Relaxed structures: R-3m KLuS2(0001) on F-43m GaAs(111)B

4 cells of KLuS2(0001) on 4 of GaAs(111)B, with [2-1-10] along [10-1]; the film is strained by +1.7% and +1.7% in the plane and −1.1% along its normal. The learned potential PET-MAD placed the film on the substrate, for up to three pairs of terminations. DFT then relaxed up to 6 Å on each side of the interface, with the rest of the substrate held and the rest of the film rigid, and the same atoms of each slab alone.

The interface (28 As, 28 Ga, 12 K, 12 Lu and 24 S atoms), relaxed in r2SCAN+rVV10:
104
Lattice="7.9899 0 0 -3.9949 6.9194 0 0 0 57.6" pbc="T T F"
Ga 3.992 2.481 7.124
Ga -2.154 5.673 7.125
Ga 2.153 5.671 7.12
As -0.003 0.291 7.208
As -1.746 3.308 7.207
As 1.741 3.31 7.205
As 0 6.915 7.268
Ga 0.002 0.004 9.689
Ga -1.991 3.454 9.689
Ga 1.993 3.455 9.687
Ga 0.003 6.918 9.764
As 3.996 4.611 10.544
As 1.993 1.155 10.554
As 6.001 1.155 10.555
As 0.002 4.604 10.554
Ga 1.998 1.153 12.991
Ga 5.992 1.153 12.991
Ga 0 4.613 12.991
Ga 3.995 4.613 12.991
As 0 2.307 13.806
As 3.995 2.307 13.806
As -1.998 5.766 13.806
As 1.998 5.766 13.806
Ga 0 2.307 16.253
Ga 3.995 2.307 16.253
Ga -1.998 5.766 16.253
Ga 1.998 5.766 16.253
As 0 0 17.068
As 3.995 0 17.068
As -1.997 3.46 17.068
As 1.997 3.46 17.068
Ga 0 0 19.514
Ga 3.995 0 19.514
Ga -1.997 3.46 19.514
Ga 1.997 3.46 19.514
As 1.998 1.153 20.33
As 5.992 1.153 20.33
As 0 4.613 20.33
As 3.995 4.613 20.33
Ga 1.998 1.153 22.776
Ga 5.992 1.153 22.776
Ga 0 4.613 22.776
Ga 3.995 4.613 22.776
As 0.005 2.309 23.572
As 3.981 2.315 23.649
As -1.997 5.766 23.556
As 1.997 5.761 23.573
Ga -0.103 2.225 26.019
Ga -2.021 5.779 25.986
Ga 2.013 5.898 26.022
Ga 4.164 2.207 26.151
As 2.006 3.455 26.691
As -1.927 3.514 26.98
As -0.017 6.832 26.982
As -3.982 6.912 26.975
Ga 1.433 3.767 29.012
K 5.882 1.21 29.269
K -2.143 5.838 29.405
S 1.784 3.565 31.242
S 3.835 0.095 31.492
S 7.808 0.088 31.491
S 5.816 3.528 31.493
Lu 1.822 1.172 32.836
Lu -0.219 4.724 32.838
Lu 3.879 4.733 32.838
Lu 5.818 1.238 32.903
S -0.129 2.414 34.267
S 3.769 2.421 34.256
S 1.826 5.801 34.268
S -2.174 5.853 34.299
K 3.824 0.082 36.444
K 7.819 0.082 36.444
K 1.827 3.542 36.444
K 5.822 3.542 36.444
S 1.826 1.234 38.606
S 5.821 1.234 38.606
S -0.171 4.694 38.606
S 3.824 4.694 38.606
Lu -0.171 2.389 40.032
Lu 3.824 2.389 40.032
Lu -2.169 5.849 40.032
Lu 1.826 5.849 40.032
S 3.825 0.083 41.457
S 7.819 0.083 41.457
S 1.827 3.542 41.457
S 5.822 3.542 41.457
K 1.827 1.236 43.617
K 5.822 1.236 43.617
K -0.171 4.695 43.617
K 3.824 4.695 43.617
S -0.161 2.381 45.732
S 3.813 2.394 45.735
S 1.837 5.841 45.732
S -2.18 5.853 45.735
Lu 3.842 0.068 47.157
Lu 7.801 0.09 47.19
Lu 1.808 3.549 47.19
Lu 5.84 3.527 47.157
S 1.828 1.234 48.621
S 5.821 1.236 48.596
S -0.171 4.696 48.596
S 3.825 4.694 48.621
K 3.847 2.378 50.463
K -2.146 5.838 50.463

The strained slab of R-3m KLuS2(0001) alone (12 K, 12 Lu and 24 S atoms), relaxed in r2SCAN+rVV10:
48
Lattice="7.9899 0 0 -3.9949 6.9194 0 0 0 34.56" pbc="T T F"
K 3.869 2.359 6.861
K -2.123 5.819 6.861
S 3.885 0.044 8.681
S 7.88 0.043 8.702
S 1.888 3.503 8.702
S 5.882 3.504 8.68
Lu 1.867 1.209 10.131
Lu 5.907 1.182 10.098
Lu -0.086 4.642 10.098
Lu 3.865 4.668 10.131
S 3.899 2.342 11.534
S -0.121 2.356 11.539
S -2.093 5.802 11.534
S 1.877 5.816 11.539
K 3.886 0.042 13.694
K 7.881 0.042 13.694
K 1.889 3.502 13.694
K 5.883 3.502 13.694
S 1.888 1.194 15.856
S 5.883 1.194 15.856
S -0.109 4.654 15.856
S 3.886 4.654 15.856
Lu -0.109 2.349 17.282
Lu 3.886 2.349 17.282
Lu -2.107 5.809 17.282
Lu 1.888 5.809 17.282
S 3.886 0.042 18.707
S 7.881 0.042 18.707
S 1.889 3.502 18.707
S 5.884 3.502 18.707
K 1.889 1.196 20.867
K 5.883 1.196 20.867
K -0.109 4.655 20.867
K 3.886 4.655 20.867
S -0.099 2.341 22.983
S 3.874 2.353 22.985
S -2.118 5.813 22.985
S 1.899 5.801 22.983
Lu 3.904 0.027 24.407
Lu 7.863 0.049 24.44
Lu 1.87 3.509 24.44
Lu 5.902 3.487 24.407
S 5.883 1.196 25.846
S -0.109 4.656 25.846
S 1.89 1.194 25.871
S 3.887 4.654 25.871
K 3.908 2.338 27.714
K -2.084 5.798 27.714

The interface (28 As, 28 Ga, 12 K, 12 Lu and 24 S atoms), relaxed in r2SCAN+rVV10:
104
Lattice="7.9899 0 0 -3.9949 6.9194 0 0 0 60.48" pbc="T T F"
As -2.003 5.761 7.225
Ga -2.003 3.704 8.783
Ga -3.782 6.794 8.791
Ga -0.223 6.79 8.793
As 5.984 1.148 9.312
Ga 1.994 3.463 9.666
As 1.994 1.129 9.931
As -0.03 4.619 9.932
As 4.017 4.624 9.935
Ga 5.992 1.155 12.029
Ga 1.997 1.166 12.353
Ga 0.011 4.606 12.353
Ga 3.985 4.607 12.356
As 0 2.307 13.087
As 3.995 2.307 13.087
As -1.998 5.766 13.087
As 1.998 5.766 13.087
Ga 0 2.307 15.533
Ga 3.995 2.307 15.533
Ga -1.998 5.766 15.533
Ga 1.998 5.766 15.533
As 0 0 16.349
As 3.995 0 16.349
As -1.997 3.46 16.349
As 1.997 3.46 16.349
Ga 0 0 18.795
Ga 3.995 0 18.795
Ga -1.997 3.46 18.795
Ga 1.997 3.46 18.795
As 1.998 1.153 19.611
As 5.992 1.153 19.611
As 0 4.613 19.611
As 3.995 4.613 19.611
Ga 1.998 1.153 22.057
Ga 5.992 1.153 22.057
Ga 0 4.613 22.057
Ga 3.995 4.613 22.057
As 0 2.307 22.873
As 3.995 2.307 22.873
As -1.998 5.766 22.873
As 1.998 5.766 22.873
Ga -0.007 2.287 25.322
Ga 3.991 2.308 25.329
Ga -2.021 5.779 25.325
Ga 2.01 5.78 25.322
As 7.983 0.003 26.133
As -1.983 3.472 26.141
As 1.972 3.473 26.143
As -0.004 6.9 26.14
Ga 4.001 0.483 28.527
Ga 2.402 3.224 28.532
Ga 5.576 3.21 28.527
Ga 7.964 0.013 28.568
As 1.929 1.129 29.608
As 3.98 4.681 29.608
As 6.043 1.123 29.661
K 3.931 2.337 32.276
K -2.048 5.789 32.291
S 3.938 0.024 34.307
S 7.957 0.011 34.324
S 1.96 3.474 34.33
S 5.937 3.485 34.307
Lu 1.942 1.178 35.715
Lu 5.966 1.161 35.674
Lu -0.027 4.621 35.681
Lu 3.939 4.637 35.715
S -0.05 2.326 37.145
S 1.949 5.788 37.145
S 3.968 2.314 37.15
S -2.026 5.775 37.153
K 3.958 0.014 39.296
K 7.953 0.014 39.296
K 1.96 3.474 39.296
K 5.955 3.474 39.296
S 1.96 1.166 41.458
S 5.955 1.166 41.458
S -0.037 4.625 41.458
S 3.957 4.625 41.458
Lu -0.038 2.321 42.884
Lu 3.957 2.321 42.884
Lu -2.035 5.78 42.884
Lu 1.96 5.78 42.884
S 3.958 0.014 44.309
S 7.953 0.014 44.309
S 1.961 3.474 44.309
S 5.955 3.474 44.309
K 1.96 1.167 46.469
K 5.955 1.167 46.469
K -0.037 4.627 46.469
K 3.958 4.627 46.469
S -0.027 2.313 48.584
S 3.946 2.325 48.587
S -2.046 5.785 48.587
S 1.97 5.773 48.584
Lu 7.934 0.021 50.042
Lu 1.942 3.481 50.042
Lu 5.973 3.459 50.009
Lu -0.019 6.919 50.009
S 5.955 1.168 51.448
S -0.038 4.628 51.448
S 1.961 1.165 51.473
S 3.959 4.625 51.473
K 3.98 2.309 53.315
K -2.012 5.769 53.315
